Relaxed structures from a DFT study of these cases:
- the reaction MoCl5 → MoCl4* + Cl* at a full inhibitor layer of (dimethylamino)trimethylsilane (bound by SiMe3(NMe2) + H* → SiC3H9* + C2H7N; 3.4 per nm²), less one molecule per cell, on amorphous TiO2 with 4.1 OH per nm²
- the reaction O-[C3H9Si]* + MoCl5 → O-MoCl4* + [C3H9Si]Cl at a full inhibitor layer of (dimethylamino)trimethylsilane (bound by SiMe3(NMe2) + H* → SiC3H9* + C2H7N; 3.4 per nm²), less one molecule per cell, on amorphous TiO2 with 4.1 OH per nm²
- MoCl5 adsorbed on a full inhibitor layer of (dimethylamino)trimethylsilane (bound by SiMe3(NMe2) + H* → SiC3H9* + C2H7N; 3.4 per nm²), less one molecule per cell, on amorphous TiO2 with 4.1 OH per nm²
- the reaction O-H* + MoCl5 → O-MoCl4* + HCl at a full inhibitor layer of (dimethylamino)trimethylsilane (bound by SiMe3(NMe2) + H* → SiC3H9* + C2H7N; 3.4 per nm²), less one molecule per cell, on amorphous TiO2 with 4.1 OH per nm²
- the reaction MoCl5 → MoCl4* + Cl* at a full inhibitor layer of (dimethylamino)trimethylsilane (bound by SiMe3(NMe2) + H* → SiC3H9* + C2H7N; 3.4 per nm²) on amorphous TiO2 with 4.1 OH per nm²
- MoCl5 adsorbed on a full inhibitor layer of (dimethylamino)trimethylsilane (bound by SiMe3(NMe2) + H* → SiC3H9* + C2H7N; 3.4 per nm²) on amorphous TiO2 with 4.1 OH per nm²
- the reaction O-[C3H9Si]* + MoCl5 → O-MoCl4* + [C3H9Si]Cl at a full inhibitor layer of (dimethylamino)trimethylsilane (bound by SiMe3(NMe2) + H* → SiC3H9* + C2H7N; 3.4 per nm²) on amorphous TiO2 with 4.1 OH per nm²

They can include metastable forms and reference structures, such as a clean host or a free molecule. Learned potentials proposed many of the starting structures, and made any amorphous part.

A slab (C9Cl4H29MoO75Si3Ti36, net moment 1 μB), relaxed in r2SCAN+rVV10 with the first 47 atoms held:
157
Lattice="13 0 0 -6.5 11.2583 0 0 0 30" pbc="T T F"
O 7.145 3.862 6
O -3.152 5.491 6.403
O 4.19 3.112 6.476
O 3.922 0.177 6.751
Ti 8.773 4.061 6.781
O -2.293 8.465 6.923
O 9.6 2.466 7.042
Ti 5.65 3.967 7.07
Ti -2.344 6.75 7.475
Ti 3.905 1.723 7.724
O 5.365 5.664 7.66
Ti -2.189 10.043 7.885
O -0.652 6.258 7.987
Ti 9.406 1.253 8.396
O 8.118 4.448 8.43
O 4.618 8.38 8.356
O 4.009 11.092 8.418
O 5.609 2.754 8.466
O 7.615 0.843 8.588
O 2.293 1.978 8.579
O -0.467 9.516 8.633
O -3.709 9.711 8.83
Ti 5.281 6.845 9.042
O 4.681 0.531 9.054
O -3.212 6.684 9.059
O 7.301 7.459 9.077
O 1.489 4.777 9.332
O 6.505 10.214 9.357
Ti 4.756 9.804 9.48
Ti 6.247 1.338 9.596
Ti 8.244 5.801 9.605
Ti 0.101 5.889 9.558
Ti -5.105 9.102 9.731
O 9.809 2.031 9.945
O 3.756 6.204 9.909
Ti 1.299 1.832 10.098
Ti 0.307 9.35 10.187
O 2.165 9.78 10.227
O -0.526 1.768 10.281
O 6.402 5.481 10.282
O 0.693 7.411 10.531
Ti 2.87 4.807 10.566
O -1.097 5.112 10.661
O 4.293 3.589 10.766
O 5.373 8.192 10.752
O -0.17 11.157 10.923
O 1.778 0.325 10.963
O 6.782 2.578 11.073
O 8.9 5.036 11.148
Ti 10.978 1.424 11.21
O -1.379 8.973 11.243
O 1.811 3.073 11.346
O 4.428 10.691 11.291
Ti 5.807 4.247 11.444
O -4.35 8.84 11.431
Ti -2.457 4.944 11.836
Ti 2.684 10.149 11.951
O 8.848 0.731 12.065
O 10.74 3.07 12.116
O 1.926 5.529 12.082
Ti 1.512 7.297 12.278
Ti 5.073 7.477 12.338
O 3.118 8.086 12.342
Ti -2.777 8.586 12.327
O 4.645 5.573 12.415
O 0.931 9.349 12.43
O -2.46 6.761 12.529
Ti -0.688 10.469 12.65
Ti 7.546 1.846 12.661
Ti -4.368 11.237 12.699
O -2.652 10.635 12.767
O 6.806 6.975 12.924
O 11.821 1.182 13.137
Ti 1.792 3.274 13.203
O 6.254 3.886 13.331
O 6.39 0.703 13.5
O -5.688 10.265 13.514
O 2.035 1.529 13.595
O 5.359 8.852 13.576
O -2.273 4.745 13.798
O 8.494 2.774 13.875
Ti -1.53 2.995 13.92
O 0.198 3.647 13.935
O -1.222 9.02 13.886
O 3.42 10.458 13.931
Ti 5.36 10.758 13.903
O 0.574 6.916 13.955
O -3.837 8.166 14.046
Ti 7.273 8.317 14.008
O 3.205 3.918 14.15
H 0.407 5.975 14.129
Ti 4.725 4.832 14.188
Ti -3.027 6.428 14.405
O 4.401 6.453 14.92
Ti 7.587 3.986 14.969
O 8.424 5.567 14.96
Ti -0.392 8.186 15.208
O 1.09 9.294 15.341
O 10.9 2.518 15.543
O -1.752 6.898 15.529
Ti 2.677 10.081 15.584
O 5.735 11.042 15.601
H 4.532 1.389 15.718
O 6.734 7.996 15.709
O 5.771 4.183 15.76
H -4.036 11.021 15.815
H 0.821 2.315 16.206
Ti 5.026 7.594 16.206
O 3.846 8.938 16.362
O 9.031 0.385 16.47
H 6.124 1.176 16.46
O 8.183 3.205 16.49
H -4.559 9.478 16.526
C 5.112 1.555 16.631
H 2.689 3.611 16.59
Ti 9.581 2.089 16.743
C -4.56 10.559 16.655
Si 0.25 0.037 16.928
O -1.131 9.152 16.914
C 0.479 1.865 17.141
Si 5.115 3.353 17.108
C 3.379 3.984 17.344
H 3.335 5.073 17.332
Cl 0.773 6.91 17.295
H 4.668 0.949 17.425
H -0.418 2.39 17.461
H -3.968 10.777 17.551
O 5.095 6.795 17.825
H 1.256 2.032 17.89
H 3.013 3.657 18.321
O 10.184 2.281 18.406
Mo -0.469 8.702 18.429
H 5.972 9.433 18.386
C 5.913 10.524 18.4
H 4.445 6.941 18.52
H 4.86 10.81 18.457
C 6.112 3.675 18.639
H 7.006 3.056 18.679
H 6.411 4.722 18.704
Cl 1.572 9.585 18.956
H 6.406 10.862 19.316
H 5.497 3.444 19.514
H -0.488 3.931 19.586
H 9.389 4.907 19.616
Cl -1.527 7.061 19.593
Cl -1.485 10.298 19.744
Si 10.409 2.686 20.007
H -0.145 2.261 20.058
C -0.795 3.117 20.248
C 9.332 4.152 20.403
H 8.285 3.866 20.516
H 10.56 0.343 20.804
H 8.892 0.918 20.832
C 9.928 1.206 21.026
H -0.626 3.445 21.277
H 9.653 4.622 21.335
H 10.021 1.421 22.094
